Relaxed structures from a DFT study of the intrinsic stacking fault on (111) in a random zinc-blende Zn0.667Mg0.333Se alloy

They can include metastable forms and reference structures, such as a clean host or a free molecule. Learned potentials proposed many of the starting structures, and made any amorphous part.

The alloy (Mg24Se72Zn48), relaxed in r2SCAN:
144
Lattice="12.2212 -7.0559 0 0 14.1119 0 2.0369 1.176 19.9634" pbc="T T T"
Mg 10.23 -5.828 0.351
Zn 8.173 -2.264 0.384
Zn 2.045 1.201 0.385
Zn 6.105 1.161 0.404
Zn 4.008 4.68 0.404
Mg 8.088 4.662 0.43
Mg 6.069 8.239 0.434
Mg 0.048 11.725 0.418
Zn 12.228 -2.328 0.459
Zn 10.18 1.146 0.458
Zn 2.03 8.203 0.486
Zn 4.131 11.77 0.459
Se 1.973 1.208 2.85
Se 8.207 -2.269 2.855
Se 12.226 -2.337 2.925
Se 6.165 1.154 2.879
Se 10.188 1.178 2.923
Se 4.025 4.769 2.87
Se 2.018 8.224 2.946
Se 10.253 8.246 2.906
Se 4.165 11.71 2.923
Se 12.205 4.613 2.962
Se 8.058 4.666 2.98
Se 6.06 8.183 2.996
Zn 12.223 -4.666 3.746
Zn 6.174 -1.174 3.679
Zn 10.222 -1.142 3.737
Zn 8.164 2.326 3.749
Mg 4.063 2.372 3.744
Zn 2.018 5.895 3.749
Mg 8.17 9.439 3.747
Zn 12.213 2.302 3.769
Zn 6.044 5.836 3.764
Mg 10.16 5.861 3.835
Zn 4.043 9.373 3.762
Mg 2.046 12.923 3.757
Se 6.133 -1.182 6.139
Se 12.193 -4.663 6.225
Se 10.284 -1.12 6.209
Se 8.242 2.37 6.215
Se 12.229 2.361 6.241
Se 6.087 5.736 6.222
Se 2.033 5.875 6.229
Se 3.983 9.344 6.225
Se 3.987 2.383 6.311
Se 8.224 9.374 6.287
Se 1.93 13 6.313
Se 10.166 5.893 6.397
Mg 6.113 8.158 7.04
Mg 8.205 -2.328 7.105
Zn 12.249 -2.338 7.07
Zn 1.952 1.23 7.081
Mg 6.131 1.191 7.076
Zn 10.234 1.191 7.063
Zn 4.027 4.717 7.103
Zn 8.135 4.669 7.09
Zn 12.188 4.674 7.112
Zn 1.974 8.19 7.079
Zn 10.229 8.255 7.136
Mg 4.049 11.769 7.051
Se 1.947 1.245 9.526
Se 10.167 1.151 9.536
Se 12.218 -2.327 9.551
Se 6.168 1.121 9.641
Se 8.056 4.637 9.554
Se 12.215 4.589 9.565
Se 4.053 4.819 9.569
Se 1.965 8.195 9.553
Se 6.215 8.186 9.596
Se 10.206 8.316 9.597
Se 4.163 11.785 9.604
Se 8.166 -2.35 9.68
Zn 12.211 -4.636 10.409
Zn 10.206 -1.165 10.388
Zn 8.17 2.324 10.387
Zn 12.172 2.278 10.395
Mg 4.063 2.388 10.386
Zn 1.996 5.891 10.408
Zn 6.112 5.882 10.415
Mg 10.155 5.865 10.386
Mg 4.103 9.36 10.409
Zn 8.172 9.414 10.437
Mg 2.033 12.955 10.388
Zn 6.151 -1.189 10.482
Se 10.249 -1.15 12.84
Se 8.198 2.398 12.841
Se 12.285 -4.71 12.87
Se 6.042 -1.213 12.933
Se 4.018 2.343 12.946
Se 12.166 2.319 12.864
Se 2.035 5.881 12.885
Se 6.128 5.932 12.878
Se 8.12 9.362 12.898
Se 10.213 5.888 12.962
Se 4.129 9.352 12.965
Se 2.028 13.006 12.952
Mg 10.203 -3.532 13.746
Mg 8.157 0.009 13.74
Zn 12.23 0.002 13.701
Zn 2.03 3.549 13.741
Zn 10.185 3.532 13.718
Zn 4.078 7.012 13.708
Zn 8.166 7.038 13.732
Zn 12.23 7.1 13.741
Mg 2.033 10.578 13.738
Zn 6.133 10.558 13.727
Zn 4.056 0.022 13.759
Mg 6.11 3.541 13.765
Se 12.123 -0.024 16.172
Se 4.093 0.098 16.22
Se 10.099 3.474 16.187
Se 2.01 3.574 16.215
Se 4.065 6.95 16.167
Se 8.239 6.988 16.2
Se 12.242 7.158 16.202
Se 6.231 10.608 16.188
Se 10.189 -3.509 16.311
Se 8.118 0.016 16.312
Se 6.088 3.516 16.326
Se 2.053 10.579 16.271
Zn 2.059 1.244 17
Mg 12.172 4.722 17.037
Mg 6.133 8.187 17.019
Zn 10.199 8.248 17.033
Zn 8.186 -2.312 17.102
Zn 12.212 -2.321 17.053
Zn 6.109 1.192 17.133
Zn 10.15 1.17 17.061
Zn 4.048 4.67 17.078
Zn 8.125 4.671 17.061
Mg 2.009 8.17 17.084
Mg 4.147 11.791 17.068
Se 12.237 -2.219 19.516
Se 2.124 1.19 19.459
Se 10.188 1.226 19.533
Se 4.026 4.708 19.55
Se 8.035 4.654 19.528
Se 10.181 8.227 19.49
Se 8.19 -2.266 19.563
Se 6.107 1.167 19.602
Se 12.211 4.628 19.583
Se 6.025 8.178 19.577
Se 4.204 11.698 19.625
Se 2.037 8.235 19.654

The alloy (Mg24Se72Zn48), relaxed in r2SCAN:
144
Lattice="12.2212 -7.0559 0 0 14.1119 0 -2.0369 1.176 19.9627" pbc="T T T"
Mg 10.224 -5.823 0.356
Zn 8.167 -2.267 0.381
Zn 2.041 1.208 0.393
Zn 6.107 1.15 0.39
Zn 4.016 4.682 0.404
Mg 8.076 4.657 0.448
Mg 6.074 8.233 0.407
Mg 0.044 11.724 0.429
Zn 4.145 -2.339 0.454
Zn 10.171 1.142 0.463
Zn -0.001 4.73 0.457
Zn 2.033 8.206 0.504
Se 10.235 -5.85 2.912
Se 4.201 -2.399 2.914
Se 8.195 -2.276 2.851
Se 6.171 1.133 2.859
Se 1.971 1.221 2.861
Se 10.167 1.166 2.929
Se -0.012 4.723 2.922
Se 4.046 4.773 2.871
Se 8.03 4.654 3.001
Se 2.033 8.225 2.969
Se 6.078 8.174 2.961
Se -0.019 11.664 2.977
Mg 2.075 -1.198 3.715
Zn 6.193 -1.167 3.725
Zn 10.194 -1.156 3.745
Mg 4.094 2.368 3.719
Zn 2.02 5.868 3.725
Zn 4.094 9.377 3.743
Mg 8.145 -4.665 3.768
Zn 8.139 2.309 3.765
Zn -0.013 2.399 3.756
Zn 6.042 5.866 3.809
Mg 10.136 5.866 3.804
Zn -0.027 9.337 3.763
Se 10.18 -1.181 6.225
Se 6.22 -1.117 6.203
Se -0.082 2.389 6.233
Se 8.158 2.357 6.237
Se 2.033 5.736 6.189
Se -0.084 9.327 6.227
Se 4.14 9.369 6.2
Se 8.11 -4.653 6.321
Se 2.06 -1.177 6.252
Se 4.173 2.372 6.276
Se 6.079 5.886 6.287
Se 10.068 5.946 6.349
Mg 2.052 8.15 7.023
Zn 10.12 -5.813 7.086
Mg 4.152 -2.348 7.103
Zn 8.176 -2.318 7.104
Zn 10.126 1.132 7.078
Mg 2.045 1.216 7.104
Zn 6.171 1.186 7.082
Zn -0.033 4.716 7.062
Zn 4.074 4.683 7.088
Zn 8.085 4.68 7.086
Zn 6.122 8.232 7.103
Mg -0.038 11.75 7.071
Se 10.115 -5.805 9.532
Se 6.096 1.148 9.549
Se 8.121 4.594 9.545
Se 3.989 4.651 9.55
Se -0.015 4.819 9.539
Se 8.146 -2.32 9.574
Se 10.111 1.142 9.552
Se 2.146 8.191 9.58
Se 6.121 8.305 9.572
Se 0.08 11.777 9.623
Se 4.1 -2.358 9.68
Se 2.088 1.133 9.664
Zn 8.135 -4.646 10.387
Zn 6.13 -1.165 10.404
Zn 10.156 -1.162 10.406
Zn 4.099 2.336 10.383
Zn 8.098 2.287 10.394
Mg -0.009 2.405 10.41
Zn 2.037 5.887 10.402
Mg 6.079 5.871 10.401
Mg 10.169 5.897 10.38
Mg 0.031 9.352 10.412
Zn 4.1 9.409 10.44
Zn 2.076 -1.191 10.472
Se 4.127 2.406 12.84
Se 8.209 -4.714 12.856
Se 10.187 -1.177 12.883
Se 6.173 -1.149 12.852
Se 8.096 2.324 12.863
Se 2.052 5.934 12.868
Se 10.172 5.95 12.947
Se 4.045 9.36 12.897
Se 1.968 12.899 12.928
Se -0.058 2.347 12.963
Se 6.141 5.891 12.971
Se 0.055 9.349 12.968
Mg 6.13 -3.536 13.742
Zn 10.169 -3.508 13.743
Mg 4.078 0.015 13.736
Zn 8.161 0.005 13.698
Zn 6.114 3.533 13.72
Mg 10.184 3.525 13.743
Zn 0.005 7.011 13.711
Zn 4.089 7.037 13.732
Zn 8.16 7.103 13.743
Zn 2.058 10.56 13.725
Zn -0.02 0.018 13.757
Mg 2.039 3.547 13.767
Se 10.157 -3.482 16.218
Se 8.057 -0.023 16.169
Se 0.017 0.096 16.221
Se 6.03 3.474 16.188
Se -0.01 6.949 16.17
Se 4.165 6.988 16.2
Se 8.174 7.156 16.204
Se 2.156 10.609 16.186
Se 6.118 -3.513 16.306
Se 4.044 0.019 16.307
Se 2.015 3.519 16.327
Se 10.202 3.526 16.278
Zn 10.207 -5.812 17.008
Mg 8.099 4.723 17.048
Mg 2.058 8.188 17.016
Zn 6.129 8.243 17.029
Zn 4.115 -2.311 17.088
Zn 8.137 -2.32 17.05
Mg 10.159 1.117 17.093
Zn 2.033 1.193 17.129
Zn 6.08 1.167 17.052
Zn -0.026 4.671 17.082
Zn 4.054 4.67 17.06
Mg 0.076 11.791 17.079
Se 4.118 -2.27 19.547
Se 8.159 -2.218 19.512
Se -1.953 1.192 19.47
Se 6.115 1.22 19.522
Se 3.96 4.648 19.524
Se 6.114 8.215 19.485
Se 2.026 1.169 19.598
Se 8.131 4.628 19.597
Se -0.049 4.714 19.555
Se 1.945 8.179 19.573
Se 0.132 11.702 19.639
Se 10.185 1.187 19.664

The alloy (Mg24Se72Zn48), relaxed in r2SCAN:
144
Lattice="12.2212 -7.0559 0 0 14.1119 0 0 -2.352 19.9657" pbc="T T T"
Mg 10.226 -5.824 0.35
Zn 8.167 -2.266 0.378
Zn 2.038 1.2 0.376
Zn 6.11 1.154 0.391
Zn 4.009 4.678 0.417
Mg 8.087 4.652 0.428
Mg 6.077 8.24 0.415
Mg 0.054 11.727 0.412
Zn 4.137 -2.331 0.46
Zn 12.22 -2.332 0.458
Zn 10.172 1.144 0.472
Zn 2.028 8.205 0.501
Se 8.196 -2.274 2.847
Se 1.963 1.203 2.838
Se 10.244 -5.851 2.905
Se 4.179 -2.377 2.924
Se 12.208 -2.346 2.923
Se 6.177 1.14 2.862
Se 10.17 1.174 2.941
Se 4.034 4.767 2.89
Se 8.057 4.646 2.977
Se 12.218 4.623 2.954
Se 2.017 8.232 2.965
Se 6.081 8.192 2.97
Zn 6.192 -1.166 3.714
Zn 10.197 -1.156 3.739
Mg 4.074 2.339 3.705
Zn 1.999 5.882 3.735
Zn 4.073 9.391 3.725
Mg 8.169 -4.66 3.776
Mg 2.055 -1.183 3.773
Zn 8.14 2.316 3.785
Zn 12.19 2.316 3.766
Zn 0.003 2.381 3.754
Zn 6.069 5.858 3.756
Mg 10.157 5.864 3.794
Se 6.219 -1.151 6.19
Se 10.197 -1.165 6.216
Se 0.001 2.347 6.238
Se 12.105 2.407 6.232
Se 1.956 5.805 6.203
Se 6.162 5.828 6.211
Se 4.078 9.408 6.176
Se 8.246 -4.641 6.326
Se 1.953 -1.138 6.336
Se 4.068 2.202 6.258
Se 8.129 2.352 6.269
Se 10.142 5.926 6.343
Mg 4.075 4.624 7.048
Mg 1.987 8.23 7.03
Zn 10.226 -5.852 7.137
Zn 12.165 -2.387 7.066
Mg 4.108 -2.321 7.081
Zn 8.201 -2.307 7.088
Zn 6.13 1.141 7.079
Zn 1.996 1.196 7.124
Zn 10.145 1.155 7.055
Zn 8.153 4.694 7.102
Zn 12.144 4.73 7.082
Mg 6.149 8.227 7.103
Se 12.148 -2.384 9.544
Se 6.035 1.114 9.544
Se 10.172 1.073 9.519
Se 12.14 4.75 9.53
Se 10.192 -5.855 9.601
Se 4.142 -2.403 9.645
Se 8.134 -2.364 9.554
Se 2.018 1.292 9.586
Se 4.176 4.665 9.599
Se 8.149 4.772 9.573
Se 2.117 8.256 9.588
Se 6.128 8.224 9.68
Zn 8.165 -4.69 10.39
Zn 12.191 -4.68 10.429
Zn 6.138 -1.192 10.397
Zn 10.141 -1.229 10.387
Mg 2.028 -1.147 10.386
Mg 8.124 2.336 10.394
Zn 4.085 2.357 10.408
Mg 12.211 2.355 10.394
Mg 2.061 5.837 10.408
Zn 6.135 5.881 10.446
Zn 10.169 5.923 10.391
Zn 4.11 9.391 10.47
Se 8.208 -4.674 12.844
Se 6.159 -1.124 12.848
Se 1.979 -1.188 12.946
Se 10.132 -1.2 12.859
Se 0.002 2.359 12.9
Se 4.094 2.406 12.875
Se 6.086 5.832 12.903
Se 10.246 5.866 12.859
Se 4.001 9.369 12.924
Se 8.178 2.36 12.967
Se 12.21 2.415 12.955
Se 2.093 5.824 12.965
Zn 12.21 -7.038 13.736
Mg 6.113 -3.517 13.736
Zn 10.191 -3.519 13.699
Zn 8.15 0.005 13.722
Zn 2.048 3.487 13.715
Zn 6.129 3.509 13.736
Zn 10.194 3.571 13.744
Mg -0.001 7.046 13.749
Zn 4.097 7.031 13.727
Mg 8.17 7.053 13.742
Mg 4.068 0.016 13.766
Zn 2.017 10.603 13.757
Se 12.194 -7.007 16.212
Se 10.09 -3.546 16.17
Se 8.064 -0.051 16.19
Se 2.03 3.426 16.175
Se 6.202 3.462 16.204
Se 10.208 3.628 16.203
Se 4.195 7.08 16.187
Se 2.055 10.681 16.219
Se 6.081 -3.508 16.308
Se 4.049 -0.008 16.326
Se 0.02 7.051 16.281
Se 8.153 7.075 16.308
Zn 10.175 -5.846 17.048
Mg 10.137 1.194 17.045
Mg 4.097 4.661 17.029
Zn 8.165 4.719 17.031
Zn 0.022 11.831 16.997
Zn 8.115 -2.357 17.056
Mg 12.194 -2.412 17.098
Zn 4.071 -2.333 17.128
Zn 2.01 1.146 17.082
Zn 6.087 1.144 17.063
Mg 2.115 8.264 17.075
Zn 6.15 8.276 17.094
Se 10.195 -5.747 19.51
Se 0.08 -2.337 19.456
Se 8.154 -2.306 19.526
Se 5.994 1.123 19.529
Se 8.149 4.69 19.487
Se 6.149 -5.792 19.555
Se 4.067 -2.357 19.596
Se 10.179 1.095 19.591
Se 1.988 1.183 19.556
Se 3.985 4.649 19.589
Se 2.175 8.17 19.634
Se 12.218 -2.347 19.67

The alloy (Mg24Se72Zn48), relaxed in r2SCAN:
144
Lattice="12.2212 -7.0559 0 0 14.1119 0 -2.0369 1.176 19.9659" pbc="T T T"
Mg 10.234 -5.832 0.362
Zn 4.139 -2.335 0.436
Zn 8.164 -2.272 0.377
Zn 2.045 1.208 0.377
Zn 6.104 1.155 0.39
Zn 4.013 4.691 0.41
Mg 8.087 4.655 0.441
Mg 6.074 8.237 0.409
Mg 0.046 11.718 0.421
Zn 10.17 1.137 0.467
Zn -0.002 4.723 0.459
Zn 2.026 8.208 0.493
Se 8.187 -2.285 2.846
Se 1.981 1.222 2.841
Se 10.264 -5.872 2.921
Se 4.183 -2.386 2.895
Se 6.163 1.144 2.861
Se 10.168 1.159 2.934
Se -0.014 4.709 2.926
Se 4.039 4.795 2.879
Se 8.058 4.65 2.994
Se 2.019 8.231 2.954
Se 6.072 8.184 2.965
Se -0.009 11.65 2.966
Mg 8.17 -4.684 3.745
Mg 2.061 -1.184 3.709
Zn 6.178 -1.168 3.698
Zn 10.19 -1.167 3.735
Mg 4.082 2.386 3.711
Zn 1.999 5.889 3.722
Zn 4.069 9.393 3.714
Zn 8.141 2.306 3.759
Zn 0.013 2.386 3.766
Mg 10.167 5.846 3.823
Zn 6.069 5.862 3.781
Zn -0.028 9.336 3.775
Se 10.157 -1.211 6.208
Se 6.179 -1.128 6.169
Se 8.138 2.323 6.23
Se 1.945 5.846 6.187
Se 6.181 5.846 6.247
Se -0.099 9.325 6.246
Se 4.072 9.427 6.164
Se 8.235 -4.751 6.288
Se 2 -1.111 6.25
Se 0.013 2.36 6.251
Se 4.078 2.459 6.266
Se 10.203 5.846 6.378
Zn -0.06 6.986 7.048
Mg 4.048 7.036 7.048
Mg 6.15 -3.518 7.095
Zn 10.209 -3.526 7.071
Zn 0.002 0.026 7.087
Zn 8.176 -0.003 7.055
Mg 4.101 0.052 7.115
Zn 6.147 3.52 7.066
Zn 10.137 3.474 7.094
Zn 2.025 3.555 7.072
Zn 8.177 7.042 7.095
Mg 1.988 10.587 7.068
Se 10.122 -3.486 9.537
Se 0.096 -0.021 9.54
Se 8.145 -0.03 9.539
Se 6.132 3.465 9.531
Se 2.128 3.579 9.542
Se -0.025 6.935 9.521
Se 8.118 7.15 9.546
Se 10.106 3.45 9.559
Se 3.995 7.12 9.608
Se 2.099 10.623 9.625
Se 6.09 -3.512 9.667
Se 4.099 -0.001 9.678
Zn 8.142 -4.659 10.405
Zn 2.067 -1.175 10.446
Zn 6.141 -1.166 10.427
Zn 10.151 -1.186 10.4
Zn 8.103 2.278 10.392
Mg 0.014 2.388 10.384
Zn 4.11 2.361 10.379
Zn 2.026 5.891 10.401
Mg 6.081 5.88 10.423
Mg 10.184 5.891 10.365
Mg 0.017 9.345 10.397
Zn 4.068 9.424 10.466
Se 4.11 2.424 12.838
Se 8.225 -4.726 12.872
Se 10.18 -1.174 12.882
Se 6.176 -1.15 12.874
Se -0.055 2.345 12.943
Se 8.079 2.317 12.865
Se 10.179 5.945 12.937
Se 2.042 5.953 12.87
Se 4.039 9.367 12.92
Se 1.955 12.904 12.906
Se 6.141 5.889 12.99
Se 0.055 9.352 12.957
Mg 6.141 -3.542 13.739
Zn 10.178 -3.505 13.744
Mg 4.068 0.023 13.712
Zn 8.16 0.005 13.716
Zn 6.103 3.53 13.732
Mg 10.176 3.518 13.721
Zn -0.007 7.019 13.715
Zn 4.085 7.039 13.741
Zn 2.049 10.569 13.726
Zn -0.023 0.024 13.754
Mg 2.025 3.564 13.759
Zn 8.168 7.092 13.752
Se 10.16 -3.48 16.219
Se 8.054 -0.023 16.183
Se 0.017 0.101 16.214
Se 6.023 3.473 16.197
Se -0.015 6.956 16.171
Se 4.163 6.991 16.208
Se 8.174 7.153 16.211
Se 2.15 10.616 16.183
Se 6.118 -3.514 16.306
Se 4.041 0.021 16.29
Se 2.011 3.526 16.321
Se 10.198 3.524 16.26
Zn 10.208 -5.81 17.005
Mg 8.099 4.717 17.045
Mg 2.055 8.195 17.016
Zn 6.13 8.245 17.036
Zn 4.114 -2.307 17.08
Zn 8.136 -2.324 17.055
Mg 10.155 1.122 17.096
Zn 2.035 1.198 17.118
Zn 6.071 1.165 17.056
Zn -0.026 4.677 17.084
Zn 4.048 4.673 17.066
Mg 0.066 11.795 17.066
Se 4.115 -2.269 19.539
Se 8.158 -2.227 19.518
Se -1.949 1.187 19.466
Se 6.111 1.218 19.527
Se 3.959 4.655 19.532
Se 6.117 8.218 19.493
Se 2.03 1.172 19.585
Se 8.135 4.62 19.592
Se -0.046 4.717 19.556
Se 1.945 8.184 19.573
Se 0.13 11.7 19.623
Se 10.18 1.179 19.666

The alloy (Mg24Se72Zn48), relaxed in r2SCAN:
144
Lattice="12.2212 -7.0559 0 0 14.1119 0 0 -2.352 19.9651" pbc="T T T"
Mg 10.229 -5.826 0.35
Zn 4.135 -2.331 0.44
Zn 8.164 -2.273 0.38
Zn 2.046 1.206 0.376
Zn 6.105 1.159 0.39
Zn 4.009 4.694 0.412
Mg 8.085 4.653 0.433
Mg 6.076 8.24 0.409
Mg 0.053 11.721 0.424
Zn 10.167 1.139 0.472
Zn 0.001 4.726 0.46
Zn 2.026 8.205 0.497
Se 1.983 1.216 2.841
Se 10.255 -5.864 2.905
Se 4.171 -2.382 2.9
Se 8.187 -2.294 2.85
Se 12.213 -2.343 2.927
Se 6.164 1.144 2.861
Se 10.16 1.156 2.94
Se 4.038 4.801 2.882
Se 8.056 4.643 2.985
Se 12.219 4.596 2.969
Se 2.018 8.225 2.959
Se 6.077 8.191 2.964
Mg 2.055 -1.179 3.746
Zn 6.175 -1.172 3.686
Zn 10.19 -1.173 3.735
Zn 0.01 2.384 3.743
Mg 4.082 2.391 3.703
Zn 4.069 9.393 3.708
Mg 8.171 -4.688 3.772
Zn 8.136 2.308 3.776
Zn 12.188 2.279 3.766
Zn 2.001 5.888 3.751
Zn 6.075 5.867 3.77
Mg 10.162 5.852 3.792
Se 10.157 -1.226 6.209
Se 6.175 -1.133 6.153
Se 12.108 2.272 6.231
Se 0.002 2.356 6.219
Se 1.945 5.843 6.226
Se 6.191 5.858 6.231
Se 4.072 9.427 6.156
Se 8.236 -4.763 6.324
Se 1.977 -1.096 6.299
Se 8.127 2.334 6.253
Se 4.075 2.474 6.256
Se 10.187 5.867 6.34
Zn 8.174 -0.016 7.035
Mg 1.98 10.573 7.048
Zn 12.171 -7.004 7.101
Mg 6.145 -3.517 7.096
Zn 10.225 -3.541 7.087
Zn 12.143 -0.057 7.053
Mg 4.113 0.069 7.099
Zn 2.001 3.52 7.069
Zn 10.142 3.514 7.068
Zn 6.127 3.554 7.073
Mg 4.072 7.038 7.051
Zn 8.176 7.022 7.134
Se 8.16 -0.073 9.509
Se 12.14 -0.068 9.526
Se 2.015 3.418 9.537
Se 6.047 3.59 9.54
Se 10.167 3.61 9.525
Se 12.15 -7.005 9.561
Se 10.192 -3.549 9.56
Se 4.137 7.099 9.611
Se 8.128 7.063 9.604
Se 2.125 10.54 9.593
Se 6.121 -3.526 9.668
Se 4.176 0.044 9.651
Zn 8.171 -4.702 10.387
Zn 12.192 -4.706 10.422
Mg 2.037 -1.153 10.407
Zn 6.168 -1.18 10.422
Zn 10.142 -1.233 10.383
Mg 8.123 2.346 10.394
Mg 12.211 2.35 10.395
Zn 4.081 2.387 10.402
Mg 2.049 5.833 10.39
Zn 6.111 5.889 10.42
Zn 10.166 5.916 10.387
Zn 4.111 9.4 10.471
Se 8.217 -4.69 12.844
Se 10.122 -1.208 12.858
Se 6.166 -1.116 12.871
Se 0.002 2.354 12.897
Se 4.089 2.439 12.871
Se 6.083 5.836 12.884
Se 10.256 5.854 12.858
Se 4.001 9.371 12.925
Se 1.978 -1.186 12.964
Se 8.178 2.358 12.969
Se 12.213 2.411 12.958
Se 2.094 5.829 12.952
Zn 12.207 -7.038 13.747
Mg 6.121 -3.522 13.722
Zn 10.192 -3.525 13.702
Mg 4.068 0.04 13.747
Zn 8.155 0.008 13.741
Mg 12.215 -0.016 13.732
Zn 2.037 3.498 13.717
Zn 6.133 3.518 13.736
Zn 10.196 3.563 13.749
Zn 4.098 7.031 13.72
Mg 8.176 7.037 13.732
Zn 2.017 10.603 13.763
Se 12.194 -7.01 16.22
Se 10.088 -3.55 16.172
Se 8.068 -0.05 16.204
Se 2.025 3.428 16.174
Se 6.205 3.464 16.201
Se 10.211 3.625 16.208
Se 4.195 7.08 16.178
Se 2.056 10.679 16.222
Se 6.083 -3.51 16.297
Se 4.05 -0.002 16.313
Se 0.018 7.047 16.268
Se 8.155 7.07 16.3
Mg 4.096 4.662 17.018
Zn 8.168 4.718 17.032
Zn 0.024 11.827 17.005
Zn 10.172 -5.849 17.05
Zn 8.112 -2.362 17.058
Mg 12.19 -2.412 17.097
Zn 4.075 -2.328 17.115
Zn 2.013 1.146 17.081
Zn 6.084 1.146 17.062
Mg 10.143 1.192 17.052
Mg 2.111 8.259 17.067
Zn 6.152 8.275 17.083
Se 6.149 -5.794 19.543
Se 10.195 -5.747 19.513
Se 0.086 -2.339 19.465
Se 8.148 -2.309 19.529
Se 5.991 1.129 19.528
Se 8.151 4.69 19.488
Se 4.069 -2.354 19.584
Se 10.177 1.094 19.598
Se 1.99 1.188 19.555
Se 3.983 4.658 19.575
Se 2.169 8.169 19.625
Se 12.215 -2.346 19.668

The alloy (Mg24Se72Zn48), relaxed in r2SCAN:
144
Lattice="12.2212 -7.0559 0 0 14.1119 0 2.0369 1.176 19.9621" pbc="T T T"
Mg 10.232 -5.833 0.354
Zn 8.168 -2.271 0.38
Zn 2.048 1.205 0.388
Zn 6.102 1.161 0.392
Zn 4.01 4.69 0.411
Mg 8.087 4.655 0.436
Mg 6.07 8.24 0.418
Mg 0.048 11.718 0.418
Zn 4.135 11.775 0.449
Zn 12.218 -2.33 0.458
Zn 10.167 1.135 0.468
Zn 2.029 8.208 0.489
Se 8.196 -2.287 2.849
Se 12.206 -2.341 2.923
Se 1.99 1.22 2.854
Se 6.158 1.153 2.863
Se 10.162 1.155 2.935
Se 4.038 4.798 2.879
Se 10.264 8.237 2.91
Se 4.177 11.728 2.911
Se 8.06 4.648 2.988
Se 12.214 4.599 2.964
Se 2.025 8.234 2.951
Se 6.072 8.197 2.975
Zn 12.233 -4.668 3.744
Zn 6.185 -1.164 3.68
Mg 4.083 2.398 3.735
Zn 1.998 5.894 3.722
Zn 4.066 9.395 3.74
Mg 2.054 12.927 3.739
Zn 10.192 -1.167 3.755
Zn 8.139 2.308 3.766
Zn 12.191 2.279 3.75
Mg 10.165 5.847 3.821
Zn 6.073 5.867 3.765
Mg 8.18 9.426 3.753
Se 6.195 -1.122 6.143
Se 12.225 -4.691 6.22
Se 10.162 -1.214 6.235
Se 8.135 2.33 6.239
Se 12.116 2.268 6.211
Se 1.936 5.857 6.187
Se 6.186 5.856 6.223
Se 4.064 9.422 6.2
Se 4.076 2.489 6.299
Se 8.253 9.354 6.299
Se 1.978 12.998 6.289
Se 10.192 5.848 6.377
Zn 10.227 -3.536 7.1
Zn 8.176 0.002 7.067
Zn 12.162 -0.043 7.056
Mg 4.116 0.053 7.069
Zn 10.153 3.471 7.074
Zn 1.983 3.566 7.065
Zn 6.162 3.558 7.084
Mg 4.055 7.007 7.055
Zn 8.165 7.034 7.108
Zn 12.19 7.114 7.091
Mg 1.953 10.568 7.088
Mg 6.169 10.605 7.066
Se 12.216 -0.03 9.537
Se 10.196 3.447 9.537
Se 1.961 3.574 9.532
Se 6.214 3.576 9.55
Se 12.209 7.167 9.543
Se 10.179 -3.514 9.576
Se 4.18 -0.035 9.607
Se 8.166 -0.007 9.553
Se 4.047 6.942 9.614
Se 8.066 7.113 9.566
Se 1.956 10.516 9.645
Se 6.171 10.629 9.623
Zn 12.206 -4.647 10.402
Zn 10.196 -1.17 10.359
Zn 8.182 2.329 10.363
Zn 12.161 2.268 10.416
Mg 4.086 2.394 10.377
Zn 1.986 5.861 10.426
Zn 6.115 5.887 10.418
Mg 10.16 5.88 10.386
Mg 4.099 9.36 10.446
Zn 8.159 9.426 10.407
Mg 2.034 12.96 10.414
Zn 6.177 -1.173 10.451
Se 10.235 -1.16 12.82
Se 8.182 2.4 12.824
Se 12.29 -4.722 12.868
Se 6.048 -1.209 12.908
Se 12.146 2.307 12.882
Se 4.014 2.351 12.94
Se 2.025 5.878 12.901
Se 6.129 5.946 12.883
Se 8.125 9.361 12.875
Se 10.217 5.882 12.965
Se 4.14 9.354 12.996
Se 2.03 13.006 12.974
Mg 10.206 -3.538 13.73
Mg 8.154 0.012 13.724
Zn 12.21 -0.012 13.708
Zn 2.025 3.546 13.749
Zn 10.167 3.526 13.721
Zn 4.074 7.01 13.719
Zn 8.173 7.042 13.73
Mg 2.025 10.57 13.727
Zn 6.15 10.566 13.722
Zn 4.064 0.029 13.751
Mg 6.104 3.551 13.756
Zn 12.229 7.095 13.755
Se 12.118 -0.029 16.175
Se 4.097 0.099 16.213
Se 10.092 3.474 16.189
Se 2.011 3.57 16.222
Se 4.06 6.949 16.177
Se 8.241 6.993 16.197
Se 12.243 7.154 16.213
Se 6.236 10.613 16.18
Se 10.189 -3.512 16.298
Se 8.117 0.019 16.297
Se 6.086 3.521 16.319
Se 2.049 10.576 16.267
Zn 2.063 1.239 17.004
Mg 12.17 4.716 17.042
Mg 6.132 8.192 17.012
Zn 10.2 8.248 17.034
Zn 8.19 -2.308 17.088
Zn 12.209 -2.328 17.051
Zn 6.11 1.196 17.123
Zn 10.145 1.168 17.057
Zn 4.049 4.67 17.085
Zn 8.12 4.676 17.059
Mg 2.003 8.171 17.09
Mg 4.146 11.789 17.059
Se 8.188 -2.266 19.547
Se 12.231 -2.227 19.512
Se 2.127 1.187 19.465
Se 10.182 1.219 19.527
Se 8.03 4.657 19.525
Se 10.184 8.22 19.491
Se 6.104 1.17 19.59
Se 12.209 4.618 19.589
Se 4.025 4.713 19.558
Se 6.021 8.183 19.57
Se 4.206 11.7 19.618
Se 2.032 8.237 19.661
